Relaxed structures: amorphous Zr55Si37La8 oxynitride with 21% N

A learned potential made each cell by melting and quenching, and DFT then relaxed it at 0 K.

A cell of the glass, with its volume free (La3N13O49Si13Zr19), relaxed in r2SCAN+rVV10:
97
Lattice="10.7577 0 0 0 10.7577 0 0 0 10.7577" pbc="T T T"
O 1.561 3.308 0.101
Zr 7.196 3.809 0.343
N 9.248 9.794 0.31
Si 0.062 10.305 0.35
Zr 5.328 10.712 0.44
O 4.504 8.918 0.648
N 9.081 3.059 0.731
O 8.838 5.82 0.813
O 3.527 0.959 1.246
O 4.981 6.129 1.376
O 0.986 6.087 1.469
Zr 2.212 4.544 1.668
O 0.42 10.404 1.933
O 7.587 7.763 1.994
Zr 5.584 8.003 2.096
N 6.451 10.142 2.062
Si 8.781 6.709 2.178
O 7.044 3.982 2.265
O 3.657 3.242 2.5
O 10.066 7.701 2.457
Zr 9.232 3.644 2.664
Si 3.457 1.623 2.785
La 8.759 9.902 2.949
N 0.593 3.865 2.999
O 9.093 5.617 3.381
O 2.39 9.501 3.398
Si 1.199 10.567 3.386
N 1.877 1.415 3.468
Si 5.66 10.451 3.487
O 2.607 5.641 3.575
Zr 0.556 6.272 3.577
N 4.641 0.995 3.804
La 5.313 4.769 3.785
O 4.834 8.995 3.805
O 9.053 2.013 3.857
O 6.063 6.874 3.855
Si 1.309 2.893 4.203
O 10.716 10.207 4.396
N 6.81 10.38 4.739
O 8.559 8.434 4.957
O 6.389 2.79 5.2
O 2.499 3.413 5.248
N 1.267 7.593 5.162
Zr 3.098 8.849 5.199
Zr 6.514 8.284 5.346
Si 9.433 2.204 5.442
O 0.334 2.264 5.438
O 0.407 5.136 5.354
Zr 5.632 0.946 5.768
O 3.974 7.007 5.775
O 6.478 5.248 5.899
Zr 2.482 5.656 5.884
Zr 10.425 8.654 5.926
O 2.169 10.471 5.967
N 8.807 3.608 6.162
O 9.103 0.873 6.323
Si 7.127 3.789 6.267
O 4.884 9.586 6.446
Zr 2.156 1.545 6.683
O 4.108 1.742 6.956
N 9.498 7.002 7.038
Zr 10.136 5.137 7.106
N 6.64 7.732 7.373
O 3.736 4.83 7.502
O 6.771 0.975 7.581
O 1.385 5.792 7.621
O 6.385 3.559 7.728
Si 8.394 0.871 7.792
O 0.351 9.022 7.785
Zr 5.681 5.674 7.896
Si 8.106 7.103 7.984
O 1.291 2.777 8.177
O 2.949 8.684 8.308
O 7.805 5.552 8.43
O 8.716 10.174 8.379
O 1.836 0.353 8.451
Zr 4.979 8.954 8.499
Si 1.618 9.5 8.617
O 8.984 2.039 8.731
Zr 5.322 2.114 8.799
Zr 2.24 4.445 8.902
O 10.626 4.776 9.274
N 4.935 7.045 9.312
N 4.344 0.339 9.386
O 8.514 7.853 9.42
O 3.636 2.928 9.475
Si 8.265 9.444 9.774
O 6.653 9.676 9.86
Zr 10.362 2.827 9.966
O 5.605 4.714 10
Zr 2.589 1.369 10.13
O 1.137 9.319 10.252
La 10.593 6.931 10.405
O 0.482 1.019 10.546
Si 4.629 5.965 10.541
O 6.304 2.034 10.625
O 3.048 5.46 10.571

A cell of the glass, with its volume free (La3N13O49Si13Zr19), relaxed in r2SCAN+rVV10:
97
Lattice="10.6507 0 0 0 10.6507 0 0 0 10.6507" pbc="T T T"
O 5.977 3.853 0.231
O 4.617 1.614 0.358
Si 9.352 5.074 0.548
O 0.137 9.036 0.488
Zr 8.917 10.093 0.543
O 2.027 0.432 0.742
Zr 2.203 5.169 0.72
O 6.754 10.214 0.651
O 3.89 6.572 0.797
Si 5.863 8.86 0.821
Zr 2.162 8.93 0.904
O 8.071 2.214 1.04
O 1.311 2.96 1.136
O 4.351 9.423 1.136
Si 5.072 2.86 1.196
N 6.725 7.458 1.211
O 0.152 5.321 1.293
Zr 5.582 5.68 1.269
O 3.905 3.926 1.56
N 8.168 5.085 1.812
O 10.099 0.574 2.116
Zr 1.295 1.437 2.529
O 8.643 9.144 2.504
O 5.861 2.76 2.611
O 2.335 5.404 2.747
Zr 8.397 7.157 2.735
Zr 7.853 2.989 2.8
O 2.241 8.496 2.847
O 5.335 5.475 3.326
Zr 0.518 5.129 3.422
O 3.143 1.298 3.456
O 10.175 6.912 3.64
O 1.373 3.169 3.787
Zr 9.403 10.476 3.922
La 3.616 3.795 4.063
O 9.51 3.805 4.054
O 8.172 1.406 4.167
O 7.219 7.031 4.301
Si 2.916 8.511 4.315
O 0.484 0.667 4.407
O 4.079 9.663 4.383
Si 6.282 5.775 4.594
Si 3.893 0.607 4.748
O 7.157 4.349 4.753
O 3.562 7.091 4.861
O 5.146 1.599 5.012
O 1.232 5.615 5.223
Si 8.71 4.339 5.391
O 1.739 8.811 5.413
O 9.602 8.917 5.442
La 0.529 2.453 5.906
O 9.201 5.781 5.861
Zr 0.237 7.189 5.91
O 5.445 5.851 5.97
O 6.865 9.836 6.125
N 3.066 0.655 6.267
Si 4.124 6.785 6.39
La 6.975 1.605 6.504
N 2.645 3.317 6.738
N 8.914 3.36 6.719
N 4.32 8.316 7.145
O 9.038 0.535 7.239
Zr 8.644 9.103 7.23
Si 5.788 9.165 7.201
Si 3.54 1.983 7.276
Zr 2.24 9.59 7.381
O 5.04 2.682 7.608
O 1.49 7.674 7.634
O 6.887 7.991 7.649
N 3.487 5.838 7.657
O 9.619 7.208 7.681
O 0.762 4.95 7.788
Si 2.374 4.557 7.904
Zr 9.424 4.908 8.044
O 5.602 10.517 8.143
N 0.332 9.828 8.232
O 0.587 1.868 8.252
O 7.428 5.365 8.377
Si 10.164 0.633 8.455
O 3.194 1.203 8.756
Zr 5.916 4.128 8.839
O 7.28 2.553 9.058
Zr 3.718 7.204 9.31
Zr 0.104 7.936 9.327
O 3.035 9.288 9.44
N 2.591 3.997 9.549
Zr 7.347 7.241 9.508
N 8.611 8.922 9.466
O 5.494 5.985 9.699
O 5.516 8.518 9.842
N 9.479 1.037 9.929
Zr 4.584 10.624 9.898
Zr 1.708 2.153 10.006
N 9.442 3.879 9.993
Si 8.55 2.446 10.126
O 9.241 6.434 10.212
N 1.819 7.081 10.336

A cell of the glass, with its volume free (La3N13O51Si13Zr20), relaxed in r2SCAN+rVV10:
100
Lattice="10.9527 0 0 0 10.9527 0 0 0 10.9527" pbc="T T T"
Si 6.278 3.087 0.069
N 5.386 7.098 0.098
La 2.603 3.241 0.487
N 2.65 5.986 0.639
O 3.532 1.037 0.69
O 5.065 4.015 0.666
N 8.695 7.227 0.818
O 0.979 9.67 0.814
O 7.409 10.643 0.93
Si 4.059 6.838 1.119
O 3.364 8.371 1.284
O 9.561 3.145 1.351
Zr 9.95 8.841 1.398
Zr 9.511 5.354 1.534
O 6.835 2.614 1.583
Zr 6.802 7.126 1.585
O 10.037 0.048 1.73
Zr 8.358 1.276 1.787
N 0.32 7.165 1.798
O 7.442 5.213 1.881
Si 1.534 6.002 1.905
O 0.756 4.578 2.095
O 1.663 2.093 2.252
La 2.595 10.78 2.338
N 4.797 6.175 2.57
Zr 5.852 4.181 2.806
O 6.572 8.607 2.886
O 5.166 10.899 3.226
O 4.667 2.624 3.322
Zr 0.162 2.798 3.31
O 2.266 6.376 3.439
O 9.831 8.869 3.533
O 9.304 1.859 3.587
O 9.563 5.562 3.618
O 7.739 10.903 3.592
Si 6.42 9.941 3.767
Si 3.866 6.368 3.973
Zr 0.49 7.692 4.009
O 0.64 0.773 4.069
Zr 9.758 10.833 4.12
Si 4.726 1.267 4.18
O 1.668 9.252 4.16
O 7.077 4.619 4.394
O 3.248 0.727 4.613
Si 8.434 5.45 4.784
O 4.185 5.043 4.859
O 4.136 7.704 4.863
O 0.252 3.352 5.281
O 5.746 1.376 5.392
O 8.046 6.928 5.361
N 6.165 9.548 5.436
Zr 1.658 10.855 5.593
O 0.266 6.891 5.718
O 9.069 4.589 6.035
Si 4.936 8.535 5.998
N 10.256 10.54 6.08
Si 3.906 4.814 6.491
O 3.16 3.383 6.639
Si 10.473 3.907 6.636
O 2.931 6.041 6.865
O 3.909 9.522 6.896
Zr 6.054 0.223 7.021
Zr 7.857 7.974 7.049
O 1.815 1.209 7.081
N 1.421 9.06 7.091
O 5.702 7.649 7.167
O 7.341 1.71 7.385
O 5.234 4.809 7.36
Si 10.777 9.544 7.359
O 0.42 4.928 7.515
Zr 1.193 6.718 7.467
Si 3.014 2.134 7.641
O 7.854 10.161 7.648
Zr 9.215 0.996 7.716
O 4.338 1.146 7.708
La 7.275 4.08 7.729
O 9.854 8.248 7.697
N 9.81 2.926 7.889
O 8.291 6.265 8.114
Si 2.735 9.3 8.14
O 10.792 10.711 8.489
O 3.212 7.858 8.878
O 2.962 2.444 9.234
Zr 5.387 8.072 9.244
O 7.442 8.18 9.301
N 5.557 10.072 9.265
O 0.586 7.25 9.47
N 2.41 10.157 9.577
Zr 9.372 7.148 9.683
Zr 4.161 0.609 9.836
N 8.99 1.082 9.908
Zr 7.725 10.248 9.999
O 5.778 1.837 10.148
Zr 9.741 3.099 10.102
O 7.523 3.73 10.156
O 9.921 5.195 10.44
N 9.613 9.31 10.388
Zr 0.052 0.113 10.45
O 0.502 2.122 10.523
Zr 1.933 8.203 10.71

A cell of the glass, with its volume free (La2N14O50Si14Zr20), relaxed in r2SCAN+rVV10:
100
Lattice="10.9309 0 0 0 10.9309 0 0 0 10.9309" pbc="T T T"
N 0.834 6.789 0.041
Zr 7.019 6.379 0.073
O 9.38 1.061 0.223
Si 6.138 9.327 0.221
O 4.986 6.596 0.345
O 2.489 0.702 0.496
N 9.14 6.647 0.685
Zr 0.542 0.526 0.802
Zr 0.729 4.693 0.854
O 1.034 2.602 1.265
O 7.103 2.708 1.329
O 1.205 9.418 1.307
Zr 3.186 2.669 1.447
O 2.674 4.694 1.356
O 4.748 1.213 1.458
O 9.57 9.644 1.53
O 3.174 7.781 1.642
O 9.663 3.741 1.747
Zr 10.736 7.658 1.676
Zr 6.644 0.638 1.752
N 6.4 9.422 1.904
N 6.96 5.403 2.047
O 4.841 3.866 2.23
Zr 4.39 6.026 2.249
Si 6.462 3.827 2.349
Si 2.289 8.915 2.391
O 0.171 5.727 2.466
O 10.813 0.639 2.781
Zr 8.965 5.349 2.781
Si 9.51 10.577 2.914
O 8.193 0.543 3.076
O 2.961 10.109 3.226
O 5.409 7.348 3.342
O 9.3 7.312 3.349
O 2.621 2.233 3.384
Si 6.108 8.779 3.43
O 1.353 8.066 3.451
La 0.265 2.781 3.812
O 7.007 3.372 3.851
N 3.117 6.11 4.008
O 9.762 9.667 4.244
O 5.238 9.884 4.279
O 7.353 8.661 4.502
O 9.723 4.646 4.6
Si 8.928 8.31 4.565
Si 3.672 9.85 4.688
Si 2.112 7.302 4.786
N 4.658 3.694 5.05
Si 3.541 4.982 5.149
Zr 3.257 2.118 5.247
Si 6.324 3.518 5.367
O 2.098 3.989 5.359
O 0.85 6.706 5.612
N 3.045 8.552 5.567
O 1.209 1.629 5.699
O 3.561 0.174 5.758
O 9.135 7.604 5.993
O 6.939 4.777 6.196
O 6.622 2.158 6.272
Zr 10.16 5.714 6.288
N 3.38 5.536 6.746
Si 2.203 4.335 7.072
O 9.381 3.721 7.349
O 0.554 10.119 7.414
O 5.711 10.072 7.449
Zr 1.423 0.999 7.58
N 2.927 2.813 7.573
N 0.71 4.766 7.645
Zr 3.683 9.352 7.559
La 7.314 8.219 7.738
Zr 6.83 0.89 7.871
O 8.988 6.065 8.041
Zr 7.526 4.365 8.151
O 8.306 10.483 8.323
Si 10.638 3.643 8.432
Zr 4.524 5.925 8.386
O 5.341 3.939 8.481
O 0.177 2.093 8.603
N 4.372 7.901 8.634
O 2.956 0.04 8.684
O 5.074 1.431 8.716
Si 4.197 2.823 8.732
O 6.561 6.227 8.732
Si 0.417 9.328 8.814
O 7.785 2.397 9.02
O 1.825 8.558 9.012
O 9.983 8.434 9.059
O 3.056 5.706 9.656
Zr 10.067 6.403 9.826
N 10.358 4.205 10.034
O 0.064 10.456 9.971
Zr 8.761 10.128 10.236
O 3.685 2.7 10.276
O 7.673 4.633 10.251
N 7.312 8.439 10.287
Zr 4.234 0.46 10.409
Zr 2.988 7.524 10.414
N 6.647 0.044 10.702
O 4.499 9.388 10.796
Zr 8.739 2.979 10.897

A cell of the glass, with its volume free (La3N13O51Si13Zr20), relaxed in r2SCAN+rVV10:
100
Lattice="10.8013 0 0 0 10.8013 0 0 0 10.8013" pbc="T T T"
O 4.326 0.168 0.08
Zr 2.147 7.961 0.088
O 8.547 8.643 0.082
N 10.394 0.165 0.323
O 1.282 3.916 0.396
O 7.418 5.838 0.384
O 6.254 1.779 0.476
Zr 3.212 4.917 0.738
O 3.758 7.014 0.879
Zr 5.842 7.052 0.949
Zr 0.393 2.172 1.065
O 9.105 2.764 1.113
Si 3.075 0.015 1.219
O 2.108 1.282 1.217
Zr 6.87 3.862 1.192
O 5.168 4.896 1.457
O 0.544 8.034 1.532
Zr 9.441 9.565 1.594
O 8.08 0.122 1.665
O 5.842 8.962 1.853
O 2.605 9.349 1.938
Zr 6.149 0.428 2.14
O 4.088 0.468 2.493
O 2.37 5.502 2.537
O 8.24 4.619 2.588
Si 1.284 8.753 2.813
N 6.742 2.41 2.945
O 6.658 6.752 2.895
O 0.08 2.163 3.024
O 0.257 9.972 3.16
Zr 8.916 2.614 3.299
Si 7.527 5.604 3.661
Zr 5.908 8.589 3.89
Si 2.126 6.098 4.047
O 8.274 9.017 3.999
N 1.552 7.745 4.144
N 6.279 10.685 4.135
O 8.903 6.326 4.301
N 9.065 0.894 4.448
O 2.133 1.579 4.42
Si 6.047 2.941 4.431
O 4.143 9.084 4.449
Zr 3.785 0.307 4.6
O 4.467 2.654 4.564
O 0.739 5.243 4.631
N 6.585 4.604 4.674
Si 7.913 10.524 4.662
Zr 0.394 0.665 4.78
O 9.392 3.841 5.054
N 3.377 5.725 5.121
Si 10.007 5.376 5.191
O 6.537 7.324 5.472
N 1.864 10.138 5.624
Si 1.281 8.53 5.715
O 6.736 2.251 5.793
La 2.459 3.425 5.779
Zr 5.275 5.693 5.953
Zr 8.467 7.885 5.979
O 10.422 8.66 6.026
O 7.742 10.008 6.256
O 4.522 0.613 6.424
O 0.154 1.907 6.562
N 9.639 6.049 6.677
Zr 8.131 3.558 6.825
N 1.727 7.683 7.143
O 4.058 4.414 7.231
Zr 6.422 0.461 7.273
O 4.77 7.019 7.485
N 6.713 4.873 7.595
O 7.937 1.787 7.795
O 1.393 4.745 7.81
La 2.995 10.26 7.82
O 2.36 1.807 7.923
O 5.285 9.542 7.911
Si 0.766 1.633 8.038
Zr 2.901 6.178 8.05
Zr 10.566 7.397 8.045
N 8.456 7.904 8.16
O 0.495 0.042 8.467
O 9.152 4.025 8.619
Si 5.078 8.123 8.649
O 5.303 1.647 8.823
Zr 5.222 3.872 8.779
O 7.442 10.345 9.124
Zr 7.96 5.704 9.207
O 3.532 8.158 9.257
O 0.133 2.366 9.369
Zr 0.309 4.499 9.436
Si 7.723 8.769 9.455
O 9.973 6.152 9.603
O 4.237 5.372 9.663
O 0.385 8.618 9.678
N 6.296 7.794 9.753
La 8.437 1.522 9.986
O 6.941 3.776 9.952
O 1.802 6.164 9.967
Si 0.537 10.209 9.987
Si 4.879 1.617 10.397
O 2.132 10.105 10.468
O 4.038 2.979 10.589

A cell of the glass, with its volume free (La3N13O49Si13Zr19), relaxed in r2SCAN+rVV10:
97
Lattice="10.5993 0 0 0 10.5993 0 0 0 10.5993" pbc="T T T"
N 3.481 10.278 0.108
Si 7.259 2.523 0.311
Zr 1.89 1.12 0.485
O 4.5 3.882 0.471
N 0.602 7.308 0.556
O 6.169 1.47 0.826
O 7.121 4.08 0.845
Zr 7.293 7.809 0.804
Si 1.485 5.836 0.942
Zr 2.402 8.549 0.96
O 6.241 9.447 0.989
O 8.634 2.068 1.096
O 0.9 2.78 1.208
O 2.99 6.534 1.428
O 1.168 10.048 1.621
Zr 7.947 0.148 1.799
O 8.761 8.777 1.843
Zr 4.785 0.289 1.881
Zr 4.635 5.128 1.929
Zr 9.165 3.997 1.96
N 8.355 6.003 2.142
O 5.673 7.047 2.176
O 2.983 1.446 2.27
N 0.685 5.327 2.43
Zr 10.019 7.226 2.498
N 3.704 9.185 2.686
O 3.184 4.365 3.004
Zr 1.69 3.025 3.052
N 6.412 0.101 3.223
O 9.346 0.504 3.227
Si 4.69 7.95 3.222
O 7.768 2.988 3.399
O 1.281 7.901 3.358
O 10.192 3.13 3.497
O 5.901 4.679 3.547
Zr 1.537 9.899 3.717
Zr 7.232 6.485 3.834
O 3.939 6.763 3.98
Zr 2.086 6.022 4.134
Si 9.853 1.682 4.185
Si 6.4 3.22 4.182
O 6.022 8.251 4.225
O 0.938 1.308 4.287
O 5.135 2.193 4.329
N 9.109 7.424 4.398
Si 6.38 9.855 4.641
O 1.546 4.076 4.965
O 0.013 9.652 5.227
Si 9.247 8.781 5.411
O 7.862 9.723 5.364
O 2.633 10.057 5.354
O 7.299 5.683 5.571
O 9.334 1.838 5.687
O 3.89 4.81 5.823
O 6.663 3.239 5.858
O 1.303 6.518 5.92
N 5.263 10.133 5.884
O 2.937 2.263 6.243
Si 2.588 3.873 6.237
Zr 5.015 1.721 6.372
Si 3.764 9.498 6.427
La 9.594 5.927 6.602
O 3.537 7.928 6.711
La 1.069 0.797 6.835
Zr 5.71 5.093 6.836
O 9.106 8.225 6.936
O 6.683 1.116 7.426
Zr 8.193 2.486 7.361
O 6.393 7.033 7.627
N 1.999 4.396 7.726
O 4.992 3.317 7.817
O 10.022 3.354 7.815
O 7.692 4.668 7.832
Zr 2.317 6.574 7.795
La 7.246 9.486 7.834
N 3.382 10.435 7.814
O 9.277 0.488 7.916
N 4.268 5.862 8.46
O 0.329 6.768 8.466
Si 5.369 7.028 8.891
O 5.14 8.658 9.128
Si 3.662 9.516 9.192
Zr 3.633 3.973 9.274
Si 9.682 0.037 9.438
O 7.599 2.738 9.37
Zr 0.623 3.528 9.432
O 2.67 8.182 9.429
O 10.514 9.224 9.382
O 2.382 2.283 9.459
Si 10.272 7.612 9.715
Zr 7.886 5.14 9.763
N 8.619 7.18 9.841
O 0.165 1.165 9.855
N 1.9 4.957 10.201
O 6.13 6.404 10.238
O 8.309 10.372 10.235
O 9.641 4.462 10.524
